Relaxed structures: I4/mmm Mn2Au(103) on Pa-3 MgSe2(100)

4 cells of Mn2Au(103) on 2 of MgSe2(100), with [010] along [010]; the film is strained by −1.1% and −2.6% in the plane and +2.1% along its normal. The learned potential PET-MAD placed the film on the substrate, for up to three pairs of terminations. DFT then relaxed up to 6 Å on each side of the interface, with the rest of the substrate held and the rest of the film rigid, and the same atoms of each slab alone.

The interface (24 Au, 24 Mg, 48 Mn and 48 Se atoms), relaxed in r2SCAN+rVV10:
144
Lattice="6.4411 0 0 0 12.8822 0 0 0 44.8" pbc="T T F"
Se 5.731 0.814 6.669
Se 3.928 4.031 6.665
Se 5.731 7.255 6.669
Se 3.928 10.472 6.665
Mg 3.337 0.027 7.595
Mg 6.322 3.251 7.595
Mg 3.337 6.468 7.595
Mg 6.322 9.692 7.595
Se 2.534 2.607 7.986
Se 0.686 5.831 7.989
Se 2.534 9.049 7.986
Se 0.686 12.272 7.989
Se 5.732 2.509 10.02
Se 3.929 5.727 10.021
Se 5.732 8.95 10.02
Se 3.929 12.168 10.021
Mg 3.185 3.2 10.612
Mg 0.034 6.424 10.615
Mg 3.185 9.642 10.612
Mg 0.034 12.865 10.615
Se 2.534 0.686 11.34
Se 0.686 3.907 11.34
Se 2.534 7.127 11.34
Se 0.686 10.348 11.34
Se 5.755 0.686 13.188
Se 3.907 3.907 13.188
Se 5.755 7.127 13.188
Se 3.907 10.348 13.188
Mg 3.22 0 13.874
Mg 0 3.22 13.874
Mg 3.22 6.441 13.874
Mg 0 9.662 13.874
Se 2.534 2.534 14.56
Se 0.686 5.755 14.56
Se 2.534 8.976 14.56
Se 0.686 12.196 14.56
Se 5.755 2.534 16.409
Se 3.907 5.755 16.409
Se 5.755 8.976 16.409
Se 3.907 12.196 16.409
Mg 0 0 17.095
Mg 3.22 3.22 17.095
Mg 0 6.441 17.095
Mg 3.22 9.662 17.095
Se 2.534 0.686 17.781
Se 0.686 3.907 17.781
Se 2.534 7.127 17.781
Se 0.686 10.348 17.781
Se 5.725 0.702 19.614
Se 3.984 3.935 19.591
Se 5.721 7.159 19.603
Se 3.924 10.399 19.622
Mg 0.031 3.198 20.393
Mg 3.24 6.437 20.419
Mg 6.413 9.659 20.409
Mg 3.232 0.009 20.454
Se 2.579 2.575 20.956
Se 0.671 5.792 20.968
Se 2.534 9.011 20.964
Se 0.665 12.211 20.98
Mg 3.981 3.589 22.849
Se 6.346 2.758 23.03
Mg 5.841 6.777 22.995
Mg 3.759 10.029 22.994
Mg 5.881 0.299 23.056
Se 3.467 6.022 23.058
Se 6.139 9.248 23.077
Se 3.452 12.516 23.18
Se 0.491 5.79 25.279
Se 2.599 9.201 25.317
Se 0.247 11.739 25.333
Se 3.678 3.018 25.45
Mn 0.484 9.217 26.757
Mn 2.282 11.239 26.801
Mn 5.467 2.674 27.132
Mn 3.805 4.89 27.07
Au 2.109 7.008 27.15
Au 3.812 0.549 27.208
Au 5.536 6.966 27.21
Mn 5.268 11.231 27.201
Au 0.563 0.529 27.265
Mn 2.137 2.63 27.259
Mn 0.65 4.679 27.319
Mn 3.931 9.019 27.278
Au 0.655 10.883 29.183
Mn 2.224 0.16 29.345
Mn 0.567 2.28 29.341
Au 5.373 4.448 29.326
Mn 3.81 6.635 29.288
Mn 2.162 8.697 29.313
Mn 5.508 8.73 29.301
Au 3.765 10.833 29.342
Mn 5.406 0.116 29.389
Mn 3.851 2.247 29.381
Au 2.274 4.393 29.402
Mn 0.628 6.54 29.413
Au 2.202 1.899 31.516
Au 5.445 1.875 31.537
Mn 0.587 4.069 31.516
Mn 2.239 6.173 31.514
Mn 5.414 6.176 31.497
Au 0.6 8.327 31.523
Au 3.831 8.355 31.484
Mn 2.183 10.495 31.512
Mn 5.454 10.512 31.474
Mn 0.613 12.597 31.482
Mn 3.808 12.601 31.508
Mn 3.845 4.043 31.565
Mn 0.603 1.521 33.698
Mn 3.824 1.521 33.698
Mn 2.214 3.646 33.671
Mn 5.434 3.646 33.671
Au 0.603 5.804 33.684
Au 3.824 5.804 33.684
Mn 2.214 7.962 33.698
Mn 5.434 7.962 33.698
Mn 0.603 10.087 33.671
Mn 3.824 10.087 33.671
Au 2.214 12.245 33.684
Au 5.434 12.245 33.684
Mn 2.214 1.158 35.859
Mn 5.434 1.158 35.859
Au 0.603 3.317 35.873
Au 3.824 3.317 35.873
Mn 2.214 5.474 35.886
Mn 5.434 5.474 35.886
Mn 0.603 7.599 35.859
Mn 3.824 7.599 35.859
Au 2.214 9.758 35.873
Au 5.434 9.758 35.873
Mn 0.603 11.916 35.886
Mn 3.824 11.916 35.886
Mn 0.603 5.112 38.048
Mn 3.824 5.112 38.048
Mn 2.214 11.553 38.048
Mn 5.434 11.553 38.048
Au 0.603 0.829 38.062
Au 3.824 0.829 38.062
Mn 2.214 2.987 38.075
Mn 5.434 2.987 38.075
Au 2.214 7.27 38.062
Au 5.434 7.27 38.062
Mn 0.603 9.428 38.075
Mn 3.824 9.428 38.075

The strained slab of I4/mmm Mn2Au(103) alone (24 Au and 48 Mn atoms), relaxed in r2SCAN+rVV10:
72
Lattice="6.4411 0 0 0 12.8822 0 0 0 24" pbc="T T F"
Mn 2.231 2.602 6.54
Mn 5.452 2.602 6.54
Mn 0.621 4.763 6.493
Mn 3.842 4.763 6.493
Mn 0.621 9.043 6.54
Mn 3.842 9.043 6.54
Mn 2.232 11.204 6.493
Mn 5.452 11.204 6.493
Au 0.621 0.481 6.592
Au 3.842 0.481 6.592
Au 2.232 6.922 6.592
Au 5.452 6.922 6.592
Mn 2.232 0.172 8.75
Mn 5.452 0.172 8.75
Mn 0.621 2.286 8.722
Mn 3.842 2.286 8.722
Au 2.232 4.435 8.725
Au 5.452 4.435 8.725
Mn 0.621 6.613 8.75
Mn 3.842 6.613 8.75
Mn 2.231 8.727 8.722
Mn 5.452 8.727 8.722
Au 0.621 10.876 8.725
Au 3.842 10.876 8.725
Au 2.231 1.942 10.919
Au 5.452 1.942 10.919
Mn 0.621 4.11 10.928
Mn 3.842 4.11 10.928
Mn 2.232 6.218 10.902
Mn 5.452 6.218 10.902
Au 0.621 8.383 10.919
Au 3.842 8.383 10.919
Mn 2.232 10.551 10.928
Mn 5.452 10.551 10.928
Mn 0.621 12.659 10.902
Mn 3.842 12.659 10.902
Mn 0.621 1.604 13.108
Mn 3.842 1.604 13.108
Mn 2.232 3.729 13.081
Mn 5.452 3.729 13.081
Au 0.621 5.887 13.094
Au 3.842 5.887 13.094
Mn 2.232 8.045 13.108
Mn 5.452 8.045 13.108
Mn 0.621 10.17 13.081
Mn 3.842 10.17 13.081
Au 2.232 12.328 13.094
Au 5.452 12.328 13.094
Mn 2.232 1.241 15.27
Mn 5.452 1.241 15.27
Au 0.621 3.4 15.283
Au 3.842 3.4 15.283
Mn 2.232 5.558 15.296
Mn 5.452 5.558 15.296
Mn 0.621 7.683 15.27
Mn 3.842 7.683 15.27
Au 2.232 9.841 15.283
Au 5.452 9.841 15.283
Mn 0.621 11.999 15.296
Mn 3.842 11.999 15.296
Au 0.621 0.912 17.472
Au 3.842 0.912 17.472
Mn 2.232 3.07 17.485
Mn 5.452 3.07 17.485
Mn 0.621 5.195 17.458
Mn 3.842 5.195 17.458
Au 2.232 7.353 17.472
Au 5.452 7.353 17.472
Mn 0.621 9.511 17.485
Mn 3.842 9.511 17.485
Mn 2.232 11.636 17.458
Mn 5.452 11.636 17.458
